Computed properties of Ca2Rh3Ni2B4 (Fmmm)

This crystal was derived from Ca2Rh3Co2B4 (Fmmm; itself a constructed crystal) by replacing Co by Ni.

Structure relaxed by r2SCAN in a DFT program. Relaxed separately: PBEsol and the machine-learned potential SevenNet-0.

Computing times, on virtual CPUs of a shared AMD EPYC server
Method | k-points | One run
r2SCAN | 8×8×8 | 92 s on 1 CPU
PBEsol | 8×8×8 | 66 s on 1 CPU
r2SCAN+rVV10 | 8×8×8 | 59 s on 1 CPU
SevenNet-0 | n/a | under 1 s on 1 CPU
One run is the wall time to compute the 11-atom cell from scratch, at fixed geometry with those k-points, plus any analysis of its bands, orbitals and charges, which differs between methods.

The properties listed below are for a state with no moment on Ni. The resistivity is only the part that phonons cause in a perfect, ordered crystal, by the Boltzmann equation with harmonic phonons and no thermal expansion. In tests, half of 74 compounds measured 1.1 to 2 times r2SCAN's value, or 1.2 to 2.1 times PBEsol's, in part from their defects. A quarter measured more, carbides often several times as much, and a few about a third less than was computed. The mean over directions is the inverse of the mean conductivity, and is near a polycrystal's value.

Formation energy (eV/atom): r2SCAN gives −0.524, PBEsol gives −0.496, SevenNet-0 gives −0.540
Volume per atom (Å³): r2SCAN gives 12.79, PBEsol gives 12.59, SevenNet-0 gives 13.17
Resistivity from phonons at 300 K (mean over directions), in μΩ cm: r2SCAN gives 21.9, PBEsol gives 21.8
Bulk modulus (GPa): PBEsol gives 165, SevenNet-0 gives 159

It has no band gap in r2SCAN.

At 0 K, r2SCAN finds no imaginary vibration in a supercell of 88 atoms.

The crystal is orthorhombic (Fmmm). Its primitive cell in fractional coordinates:
a, b, c = 7.24, 5.978, 5.586 Å; α, β, γ = 77.45°, 53.7°, 48.85°
B 0.2978 0.9734 0.0266
B 0.7022 0.0266 0.9734
B 0.9734 0.2978 0.7022
B 0.0266 0.7022 0.2978
Ca 0.3532 0.3532 0.6468
Ca 0.6468 0.6468 0.3532
Ni 0.25 0.25 0.25
Ni 0.75 0.75 0.75
Rh 0 0 0
Rh 0 0 0.5
Rh 0.5 0.5 0